Relaxed structures: P4/nmm Ba2OTe(001) on Pmc21 AlInN2(100) [wurtzite (11-20)]

5 cells of Ba2OTe(001) on 4 of AlInN2(100), with [2-10] along [001]; the film is strained by +2.2% and −4.8% in the plane and +0.8% along its normal. The learned potential PET-MAD placed the film on the substrate, for up to three pairs of terminations. DFT then relaxed up to 6 Å on each side of the interface, with the rest of the substrate held and the rest of the film rigid, and the same atoms of each slab alone.

The strained slab of P4/nmm Ba2OTe(001) alone (40 Ba, 20 O and 20 Te atoms), relaxed in r2SCAN+rVV10:
80
Lattice="10.7364 0 0 0 11.5243 0 0 0 30.24" pbc="T T F"
Ba 1.932 1.925 6.802
Ba 6.228 4.228 6.797
Ba 10.522 6.535 6.8
Ba 4.081 8.837 6.801
Ba 8.374 11.143 6.799
Te 5.154 0.77 7.124
Te 9.448 3.075 7.123
Te 3.008 5.383 7.119
Te 7.302 7.685 7.124
Te 0.858 9.992 7.125
O 1.932 1.93 9.195
O 6.228 4.231 9.192
O 10.521 6.537 9.193
O 4.08 8.841 9.195
O 8.374 11.146 9.194
Ba 7.301 1.928 10.032
Ba 0.855 4.227 10.033
Ba 5.151 6.537 10.034
Ba 9.446 8.838 10.032
Ba 3.006 11.144 10.033
Ba 10.52 0.769 10.19
Ba 4.079 3.081 10.193
Ba 8.371 5.385 10.187
Ba 1.931 7.686 10.191
Ba 6.227 9.998 10.19
O 5.151 0.774 11.008
O 9.446 3.078 11.008
O 3.004 5.383 11.008
O 7.299 7.688 11.008
O 0.857 9.993 11.008
Te 1.933 1.924 13.108
Te 6.227 4.229 13.108
Te 10.522 6.534 13.108
Te 4.08 8.839 13.108
Te 8.374 11.144 13.108
Ba 5.153 0.773 13.458
Ba 9.448 3.078 13.458
Ba 3.006 5.383 13.458
Ba 7.3 7.687 13.458
Ba 0.859 9.992 13.458
Ba 1.929 1.925 16.79
Ba 6.224 4.229 16.79
Ba 10.518 6.534 16.79
Ba 4.077 8.839 16.79
Ba 8.371 11.144 16.79
Te 5.152 0.773 17.142
Te 9.446 3.078 17.142
Te 3.004 5.382 17.142
Te 7.299 7.687 17.142
Te 0.857 9.992 17.142
O 1.932 1.925 19.24
O 6.227 4.23 19.24
O 10.521 6.535 19.24
O 4.08 8.84 19.24
O 8.374 11.144 19.24
Ba 7.296 1.925 20.064
Ba 0.854 4.23 20.064
Ba 5.149 6.535 20.064
Ba 9.443 8.84 20.064
Ba 3.002 11.145 20.064
Ba 10.518 0.77 20.206
Ba 4.076 3.075 20.206
Ba 8.371 5.38 20.206
Ba 1.929 7.685 20.206
Ba 6.224 9.989 20.206
O 5.156 0.775 21.053
O 9.451 3.08 21.053
O 3.009 5.385 21.053
O 7.303 7.689 21.053
O 0.862 9.994 21.053
Te 1.937 1.922 23.12
Te 6.231 4.227 23.12
Te 10.526 6.532 23.12
Te 4.084 8.837 23.12
Te 8.379 11.142 23.12
Ba 5.158 0.771 23.443
Ba 9.453 3.076 23.443
Ba 3.011 5.381 23.443
Ba 7.305 7.686 23.443
Ba 0.863 9.99 23.443

The interface (48 Al, 40 Ba, 48 In, 96 N, 20 O and 20 Te atoms), relaxed in r2SCAN+rVV10:
272
Lattice="10.7364 0 0 0 11.5243 0 0 0 51.2" pbc="T T F"
In 2.756 0.914 6.94
In 8.124 0.914 6.94
N 4.811 1.071 6.898
N 10.179 1.071 6.898
N 2.125 4.695 6.9
N 7.493 4.695 6.9
In 0.07 4.851 6.938
In 5.438 4.851 6.938
In 2.756 6.677 6.94
In 8.124 6.677 6.94
N 4.811 6.833 6.898
N 10.179 6.833 6.898
N 2.125 10.457 6.9
N 7.493 10.457 6.9
In 0.07 10.613 6.938
In 5.438 10.613 6.938
N 1.869 2.113 8.444
N 7.238 2.113 8.444
N 4.555 3.653 8.443
N 9.923 3.653 8.443
N 1.869 7.875 8.444
N 7.238 7.875 8.444
N 4.555 9.415 8.443
N 9.923 9.415 8.443
Al 5.357 1.952 8.459
Al 10.725 1.952 8.459
Al 2.674 3.813 8.46
Al 8.042 3.813 8.46
Al 5.357 7.714 8.459
Al 10.725 7.714 8.459
Al 2.674 9.576 8.46
Al 8.042 9.576 8.46
In 2.675 1.01 10.123
In 8.043 1.01 10.123
N 4.859 1.095 10.126
N 10.227 1.095 10.126
N 2.175 4.669 10.127
N 7.544 4.669 10.127
In 5.359 4.753 10.123
In 10.727 4.753 10.123
In 2.675 6.772 10.123
In 8.043 6.772 10.123
N 4.859 6.857 10.126
N 10.227 6.857 10.126
N 2.175 10.431 10.127
N 7.544 10.431 10.127
In 5.359 10.515 10.123
In 10.727 10.515 10.123
Al 0.011 1.957 11.759
Al 5.379 1.957 11.759
N 1.888 2.109 11.759
N 7.256 2.109 11.759
N 4.572 3.653 11.759
N 9.94 3.653 11.759
Al 2.695 3.805 11.759
Al 8.063 3.805 11.759
Al 0.011 7.719 11.759
Al 5.379 7.719 11.759
N 1.888 7.871 11.759
N 7.256 7.871 11.759
N 4.572 9.415 11.759
N 9.94 9.415 11.759
Al 2.695 9.568 11.759
Al 8.063 9.568 11.759
In 2.688 1.014 13.403
In 8.056 1.014 13.403
N 4.87 1.093 13.403
N 10.238 1.093 13.403
In 0.004 4.748 13.403
N 2.185 4.669 13.403
In 5.372 4.748 13.403
N 7.554 4.669 13.403
In 2.688 6.776 13.403
In 8.056 6.776 13.403
N 4.87 6.855 13.403
N 10.238 6.855 13.403
N 2.185 10.431 13.403
N 7.554 10.431 13.403
In 0.004 10.511 13.403
In 5.372 10.511 13.403
Al 0.011 1.957 15.047
Al 5.379 1.957 15.047
N 1.888 2.109 15.047
N 7.256 2.109 15.047
N 4.572 3.653 15.047
N 9.94 3.653 15.047
Al 2.695 3.805 15.047
Al 8.063 3.805 15.047
Al 0.011 7.719 15.047
Al 5.379 7.719 15.047
N 1.888 7.871 15.047
N 7.256 7.871 15.047
N 4.572 9.415 15.047
N 9.94 9.415 15.047
Al 2.695 9.568 15.047
Al 8.063 9.568 15.047
In 2.688 1.014 16.691
In 8.056 1.014 16.691
N 4.87 1.093 16.691
N 10.238 1.093 16.691
In 0.004 4.748 16.691
N 2.185 4.669 16.691
In 5.372 4.748 16.691
N 7.554 4.669 16.691
In 2.688 6.776 16.691
In 8.056 6.776 16.691
N 4.87 6.855 16.691
N 10.238 6.855 16.691
N 2.185 10.431 16.691
N 7.554 10.431 16.691
In 0.004 10.511 16.691
In 5.372 10.511 16.691
Al 0.011 1.957 18.335
Al 5.379 1.957 18.335
N 1.888 2.109 18.335
N 7.256 2.109 18.335
N 4.572 3.653 18.335
N 9.94 3.653 18.335
Al 2.695 3.805 18.335
Al 8.063 3.805 18.335
Al 0.011 7.719 18.335
Al 5.379 7.719 18.335
N 1.888 7.871 18.335
N 7.256 7.871 18.335
N 4.572 9.415 18.335
N 9.94 9.415 18.335
Al 2.695 9.568 18.335
Al 8.063 9.568 18.335
In 2.688 1.014 19.979
In 8.056 1.014 19.979
N 4.87 1.093 19.979
N 10.238 1.093 19.979
In 0.004 4.748 19.979
N 2.185 4.669 19.979
In 5.372 4.748 19.979
N 7.554 4.669 19.979
In 2.688 6.776 19.979
In 8.056 6.776 19.979
N 4.87 6.855 19.979
N 10.238 6.855 19.979
N 2.185 10.431 19.979
N 7.554 10.431 19.979
In 0.004 10.511 19.979
In 5.372 10.511 19.979
Al 8.082 9.547 21.539
Al 0.009 2.007 21.583
Al 5.378 1.966 21.555
N 1.891 2.099 21.641
N 7.26 2.119 21.614
Al 8.058 3.82 21.594
Al 5.401 7.69 21.625
N 7.291 7.841 21.645
N 4.604 9.392 21.624
N 9.968 9.431 21.641
Al 2.73 9.537 21.581
N 4.577 3.671 21.657
N 9.952 3.72 21.671
Al 2.691 3.802 21.66
Al 0.034 7.727 21.657
N 1.924 7.827 21.676
N 4.82 0.978 23.1
N 7.542 10.499 23.094
N 10.187 1.133 23.182
N 7.482 4.688 23.21
N 2.233 10.445 23.202
In 8.041 1.01 23.298
N 4.887 6.812 23.283
In 5.393 10.443 23.344
In 0.078 10.601 23.272
In 2.663 1.028 23.356
N 2.16 4.615 23.377
In 5.284 4.731 23.431
In 10.728 4.84 23.393
In 2.675 6.719 23.412
In 8.079 6.736 23.359
N 10.262 6.947 23.383
Al 5.405 2.058 24.434
Al 8.302 9.453 24.379
Al 10.717 2.17 24.627
Al 8.044 3.621 24.612
Al 2.871 9.368 24.574
Al 5.587 7.773 24.78
N 7.124 2.1 24.88
Al 0.099 8.033 24.947
N 7.369 8.034 24.86
N 4.613 9.301 24.946
N 9.98 9.655 24.937
N 1.721 1.961 25.014
N 4.45 3.46 24.952
Al 2.638 3.573 25.003
N 9.81 3.701 24.969
N 1.913 7.917 25.014
Te 6.284 6.082 27.236
Ba 1.125 0.322 27.51
Ba 3.183 7.446 27.54
Ba 5.485 2.7 27.599
Ba 9.65 4.902 27.581
Ba 7.48 9.595 27.561
Te 2.206 4.045 27.764
Te 10.624 8.189 27.944
Te 8.713 1.446 28.051
Te 4.311 10.91 28.079
O 1.117 0.377 29.978
O 9.648 4.953 30.038
O 3.256 7.345 30.022
O 7.532 9.527 29.987
O 5.412 2.768 30.063
Ba 6.483 0.385 30.83
Ba 0.042 2.661 30.822
Ba 4.321 5.025 30.813
Ba 8.642 7.29 30.873
Ba 2.187 9.63 30.856
Ba 3.278 1.526 30.993
Ba 1.104 6.147 30.976
Ba 5.387 8.473 31.039
Ba 9.689 10.765 30.964
Ba 7.563 3.806 31.094
O 8.634 1.533 31.824
O 2.192 3.838 31.824
O 6.486 6.143 31.824
O 0.045 8.448 31.824
O 4.339 10.753 31.824
Te 1.12 0.379 33.923
Te 5.415 2.684 33.923
Te 9.709 4.989 33.923
Te 3.267 7.293 33.923
Te 7.562 9.598 33.923
Ba 8.635 1.532 34.274
Ba 2.193 3.837 34.274
Ba 6.488 6.142 34.274
Ba 0.046 8.447 34.274
Ba 4.341 10.752 34.274
Ba 1.117 0.379 37.605
Ba 5.412 2.684 37.605
Ba 9.706 4.989 37.605
Ba 3.264 7.294 37.605
Ba 7.559 9.599 37.605
Te 8.634 1.532 37.957
Te 2.192 3.837 37.957
Te 6.486 6.142 37.957
Te 0.045 8.447 37.957
Te 4.339 10.752 37.957
O 1.12 0.38 40.056
O 5.415 2.684 40.056
O 9.709 4.989 40.056
O 3.267 7.294 40.056
O 7.562 9.599 40.056
Ba 6.484 0.38 40.879
Ba 0.042 2.685 40.879
Ba 4.336 4.99 40.879
Ba 8.631 7.295 40.879
Ba 2.189 9.599 40.879
Ba 3.264 1.53 41.021
Ba 7.559 3.834 41.021
Ba 1.117 6.139 41.021
Ba 5.411 8.444 41.021
Ba 9.706 10.749 41.021
O 8.638 1.535 41.868
O 2.196 3.839 41.868
O 6.491 6.144 41.868
O 0.049 8.449 41.868
O 4.344 10.754 41.868
Te 1.125 0.377 43.935
Te 5.419 2.682 43.935
Te 9.714 4.987 43.935
Te 3.272 7.292 43.935
Te 7.566 9.596 43.935
Ba 8.64 1.53 44.258
Ba 2.198 3.835 44.258
Ba 6.493 6.14 44.258
Ba 0.051 8.445 44.258
Ba 4.346 10.75 44.258
